Relaxed structures from a DFT study of Al(CH3)F adsorbed on Mo(111)

They can include metastable forms and reference structures, such as a clean host or a free molecule. Learned potentials proposed many of the starting structures, and made any amorphous part.

A slab (AlCFH3Mo84), relaxed in rev-vdW-DF2 with the first 42 atoms held:
90
Lattice="11.7814 0 0 -5.8907 10.203 0 0 0 27.5" pbc="T T F"
Mo 9.257 0.486 6
Mo 1.683 1.943 6
Mo 5.891 3.401 6
Mo -1.683 4.859 6
Mo 2.525 6.316 6
Mo 6.732 7.774 6
Mo -0.841 9.231 6
Mo 6.732 0.972 6.909
Mo -0.841 2.429 6.909
Mo 3.366 3.887 6.909
Mo 7.574 5.344 6.909
Mo 0 6.802 6.909
Mo 4.208 8.26 6.909
Mo -3.366 9.717 6.909
Mo 0 0 7.818
Mo 4.208 1.458 7.818
Mo 8.415 2.915 7.818
Mo 0.842 4.373 7.818
Mo 5.049 5.83 7.818
Mo -2.525 7.288 7.818
Mo 1.683 8.745 7.818
Mo 9.257 0.486 8.727
Mo 1.683 1.943 8.727
Mo 5.891 3.401 8.727
Mo -1.683 4.859 8.727
Mo 2.525 6.316 8.727
Mo 6.732 7.774 8.727
Mo -0.841 9.231 8.727
Mo 6.732 0.972 9.636
Mo -0.841 2.429 9.636
Mo 3.366 3.887 9.636
Mo 7.574 5.344 9.636
Mo 0 6.802 9.636
Mo 4.208 8.26 9.636
Mo -3.366 9.717 9.636
Mo 0 0 10.545
Mo 4.208 1.458 10.545
Mo 8.415 2.915 10.545
Mo 0.842 4.373 10.545
Mo 5.049 5.83 10.545
Mo -2.525 7.288 10.545
Mo 1.683 8.745 10.545
Mo 9.256 0.485 11.456
Mo 1.685 1.944 11.465
Mo 5.887 3.406 11.468
Mo -1.677 4.86 11.469
Mo 2.526 6.313 11.468
Mo 6.734 7.772 11.466
Mo -0.844 9.232 11.467
Mo 6.727 0.97 12.392
Mo -0.84 2.43 12.39
Mo 3.361 3.887 12.404
Mo 7.57 5.339 12.396
Mo 0 6.793 12.399
Mo 4.207 8.248 12.396
Mo -3.365 9.713 12.402
Mo -0.001 0.002 13.281
Mo 4.215 1.458 13.287
Mo 8.409 2.923 13.255
Mo 0.828 4.362 13.3
Mo 5.043 5.843 13.296
Mo -2.528 7.275 13.29
Mo 1.669 8.736 13.271
Mo 9.232 0.485 14.182
Mo 1.696 1.932 14.292
Mo 5.901 3.419 14.278
Mo -1.717 4.82 14.291
Mo 2.505 6.335 14.297
Mo 6.733 7.788 14.289
Mo -0.834 9.214 14.281
Mo 6.735 0.976 15.016
Mo 3.368 3.889 15.019
Mo 7.566 5.34 15.028
Mo -0.007 6.789 15.026
Mo 4.193 8.281 15.042
Mo -3.333 9.706 15.02
Mo -0.857 2.408 15.053
Mo 0.001 0.003 15.747
Mo 4.219 1.461 15.736
Mo 0.842 4.36 15.749
Mo 5.041 5.841 15.746
Mo -2.528 7.269 15.739
Mo 1.629 8.715 15.824
Mo 8.368 2.916 15.859
Al 9.284 0.582 16.835
F 2.393 9.581 17.735
C 8.69 2.279 18.039
H 9.245 3.24 18.102
H 7.634 2.426 18.334
H 9.14 1.665 18.845

A slab (AlCFH3Mo84), relaxed in rev-vdW-DF2 with the first 42 atoms held:
90
Lattice="11.7814 0 0 -5.8907 10.203 0 0 0 27.5" pbc="T T F"
Mo 9.257 0.486 6
Mo 1.683 1.943 6
Mo 5.891 3.401 6
Mo -1.683 4.859 6
Mo 2.525 6.316 6
Mo 6.732 7.774 6
Mo -0.841 9.231 6
Mo 6.732 0.972 6.909
Mo -0.841 2.429 6.909
Mo 3.366 3.887 6.909
Mo 7.574 5.344 6.909
Mo 0 6.802 6.909
Mo 4.208 8.26 6.909
Mo -3.366 9.717 6.909
Mo 0 0 7.818
Mo 4.208 1.458 7.818
Mo 8.415 2.915 7.818
Mo 0.842 4.373 7.818
Mo 5.049 5.83 7.818
Mo -2.525 7.288 7.818
Mo 1.683 8.745 7.818
Mo 9.257 0.486 8.727
Mo 1.683 1.943 8.727
Mo 5.891 3.401 8.727
Mo -1.683 4.859 8.727
Mo 2.525 6.316 8.727
Mo 6.732 7.774 8.727
Mo -0.841 9.231 8.727
Mo 6.732 0.972 9.636
Mo -0.841 2.429 9.636
Mo 3.366 3.887 9.636
Mo 7.574 5.344 9.636
Mo 0 6.802 9.636
Mo 4.208 8.26 9.636
Mo -3.366 9.717 9.636
Mo 0 0 10.545
Mo 4.208 1.458 10.545
Mo 8.415 2.915 10.545
Mo 0.842 4.373 10.545
Mo 5.049 5.83 10.545
Mo -2.525 7.288 10.545
Mo 1.683 8.745 10.545
Mo 9.26 0.488 11.468
Mo 1.682 1.946 11.467
Mo 5.892 3.403 11.466
Mo -1.684 4.854 11.468
Mo 2.526 6.315 11.468
Mo 6.727 7.778 11.469
Mo -0.841 9.232 11.455
Mo 6.735 0.973 12.397
Mo -0.845 2.42 12.404
Mo 3.361 3.884 12.405
Mo 7.572 5.339 12.394
Mo 0 6.793 12.392
Mo 4.21 8.259 12.398
Mo -3.374 9.713 12.391
Mo 4.198 1.457 13.281
Mo 8.399 2.905 13.295
Mo 0.83 4.38 13.286
Mo 5.053 5.837 13.29
Mo -2.536 7.28 13.252
Mo 1.689 8.74 13.273
Mo -5.882 10.199 13.301
Mo -0.837 9.206 14.182
Mo 9.241 0.46 14.294
Mo 1.677 1.958 14.299
Mo 5.865 3.398 14.289
Mo -1.713 4.86 14.277
Mo 2.528 6.333 14.287
Mo 6.768 7.767 14.293
Mo 6.71 0.949 15.04
Mo -0.859 2.429 15.018
Mo 3.347 3.922 15.022
Mo 7.571 5.339 15.024
Mo -0.018 6.801 15.016
Mo 4.209 8.263 15.027
Mo -3.352 9.711 15.055
Mo 4.19 1.46 15.744
Mo 8.39 2.909 15.746
Mo 0.813 4.386 15.734
Mo 5.051 5.839 15.739
Mo -0.006 0.01 15.751
Mo 1.717 8.717 15.823
Mo -2.528 7.249 15.863
Al -0.966 9.206 16.834
F 0.578 8.946 17.73
C -2.136 7.843 18.043
H -3.246 7.824 18.101
H -1.721 6.865 18.349
H -1.849 8.553 18.843

A slab (AlCFH3Mo84), relaxed in rev-vdW-DF2 with the first 42 atoms held:
90
Lattice="11.7814 0 0 -5.8907 10.203 0 0 0 27.5" pbc="T T F"
Mo 9.257 0.486 6
Mo 1.683 1.943 6
Mo 5.891 3.401 6
Mo -1.683 4.859 6
Mo 2.525 6.316 6
Mo 6.732 7.774 6
Mo -0.841 9.231 6
Mo 6.732 0.972 6.909
Mo -0.841 2.429 6.909
Mo 3.366 3.887 6.909
Mo 7.574 5.344 6.909
Mo 0 6.802 6.909
Mo 4.208 8.26 6.909
Mo -3.366 9.717 6.909
Mo 0 0 7.818
Mo 4.208 1.458 7.818
Mo 8.415 2.915 7.818
Mo 0.842 4.373 7.818
Mo 5.049 5.83 7.818
Mo -2.525 7.288 7.818
Mo 1.683 8.745 7.818
Mo 9.257 0.486 8.727
Mo 1.683 1.943 8.727
Mo 5.891 3.401 8.727
Mo -1.683 4.859 8.727
Mo 2.525 6.316 8.727
Mo 6.732 7.774 8.727
Mo -0.841 9.231 8.727
Mo 6.732 0.972 9.636
Mo -0.841 2.429 9.636
Mo 3.366 3.887 9.636
Mo 7.574 5.344 9.636
Mo 0 6.802 9.636
Mo 4.208 8.26 9.636
Mo -3.366 9.717 9.636
Mo 0 0 10.545
Mo 4.208 1.458 10.545
Mo 8.415 2.915 10.545
Mo 0.842 4.373 10.545
Mo 5.049 5.83 10.545
Mo -2.525 7.288 10.545
Mo 1.683 8.745 10.545
Mo 9.255 0.485 11.464
Mo 1.689 1.942 11.468
Mo 5.89 3.405 11.471
Mo -1.687 4.856 11.461
Mo 2.522 6.311 11.468
Mo 6.727 7.774 11.466
Mo -0.841 9.236 11.463
Mo 6.723 0.976 12.394
Mo -0.832 2.42 12.356
Mo 3.361 3.881 12.408
Mo 7.564 5.336 12.387
Mo 0.003 6.796 12.379
Mo 4.21 8.243 12.387
Mo -3.366 9.718 12.394
Mo -0.002 0.009 13.303
Mo 4.229 1.466 13.307
Mo 8.427 2.913 13.316
Mo 0.823 4.339 13.3
Mo 5.036 5.837 13.303
Mo -2.534 7.293 13.279
Mo 1.666 8.739 13.288
Mo 9.246 0.488 14.175
Mo -1.688 4.867 14.189
Mo 1.685 1.947 14.287
Mo 5.896 3.401 14.296
Mo 2.514 6.295 14.281
Mo 6.715 7.768 14.291
Mo -0.859 9.237 14.276
Mo 3.348 3.891 15.039
Mo 7.575 5.354 15.015
Mo -0.035 6.759 15
Mo -3.345 9.719 15.017
Mo 6.764 0.974 15.086
Mo -0.852 2.406 15.117
Mo 4.177 8.277 15.063
Mo -2.546 7.29 15.733
Mo 4.218 1.461 15.764
Mo 8.439 3.007 15.814
Mo 0.775 4.389 15.793
Mo 5.03 5.821 15.76
Mo 1.618 8.68 15.753
Mo -5.825 10.134 15.769
Al 9.169 0.356 16.82
C -1.093 3.369 17.16
H -0.593 4.365 17.407
H -2.135 3.702 17.473
H -0.785 2.663 17.947
F 9.509 0.678 18.443

A slab (AlCFH3Mo84), relaxed in rev-vdW-DF2 with the first 42 atoms held:
90
Lattice="11.7814 0 0 -5.8907 10.203 0 0 0 27.5" pbc="T T F"
Mo 9.257 0.486 6
Mo 1.683 1.943 6
Mo 5.891 3.401 6
Mo -1.683 4.859 6
Mo 2.525 6.316 6
Mo 6.732 7.774 6
Mo -0.841 9.231 6
Mo 6.732 0.972 6.909
Mo -0.841 2.429 6.909
Mo 3.366 3.887 6.909
Mo 7.574 5.344 6.909
Mo 0 6.802 6.909
Mo 4.208 8.26 6.909
Mo -3.366 9.717 6.909
Mo 0 0 7.818
Mo 4.208 1.458 7.818
Mo 8.415 2.915 7.818
Mo 0.842 4.373 7.818
Mo 5.049 5.83 7.818
Mo -2.525 7.288 7.818
Mo 1.683 8.745 7.818
Mo 9.257 0.486 8.727
Mo 1.683 1.943 8.727
Mo 5.891 3.401 8.727
Mo -1.683 4.859 8.727
Mo 2.525 6.316 8.727
Mo 6.732 7.774 8.727
Mo -0.841 9.231 8.727
Mo 6.732 0.972 9.636
Mo -0.841 2.429 9.636
Mo 3.366 3.887 9.636
Mo 7.574 5.344 9.636
Mo 0 6.802 9.636
Mo 4.208 8.26 9.636
Mo -3.366 9.717 9.636
Mo 0 0 10.545
Mo 4.208 1.458 10.545
Mo 8.415 2.915 10.545
Mo 0.842 4.373 10.545
Mo 5.049 5.83 10.545
Mo -2.525 7.288 10.545
Mo 1.683 8.745 10.545
Mo 9.255 0.488 11.468
Mo 1.684 1.946 11.466
Mo 5.89 3.396 11.468
Mo -1.681 4.858 11.468
Mo 2.519 6.321 11.468
Mo 6.733 7.775 11.455
Mo -0.838 9.233 11.468
Mo 6.728 0.962 12.405
Mo -0.847 2.427 12.405
Mo 3.365 3.881 12.394
Mo 7.573 5.335 12.392
Mo 0.002 6.802 12.398
Mo 4.199 8.255 12.392
Mo -3.363 9.718 12.397
Mo 11.771 0 13.281
Mo 4.191 1.447 13.295
Mo 8.403 2.923 13.286
Mo 0.846 4.379 13.29
Mo 5.038 5.823 13.252
Mo -2.519 7.282 13.273
Mo 1.692 8.742 13.302
Mo 6.736 7.748 14.181
Mo 9.251 0.501 14.299
Mo 1.658 1.94 14.289
Mo 5.86 3.402 14.278
Mo -1.68 4.876 14.287
Mo 2.56 6.31 14.292
Mo -0.857 9.205 14.294
Mo 6.715 0.972 15.018
Mo -0.861 2.465 15.022
Mo 3.363 3.882 15.024
Mo 7.555 5.344 15.017
Mo 0.002 6.806 15.027
Mo -3.388 9.695 15.04
Mo 4.222 8.253 15.055
Mo 11.764 0.002 15.744
Mo 4.183 1.451 15.746
Mo 8.387 2.929 15.734
Mo 0.843 4.381 15.74
Mo -2.491 7.26 15.823
Mo 1.677 8.756 15.751
Mo 5.045 5.791 15.862
Al 6.607 7.745 16.833
F -3.63 7.49 17.731
C 5.436 6.381 18.043
H 4.327 6.367 18.106
H 5.847 5.398 18.342
H 5.733 7.085 18.846
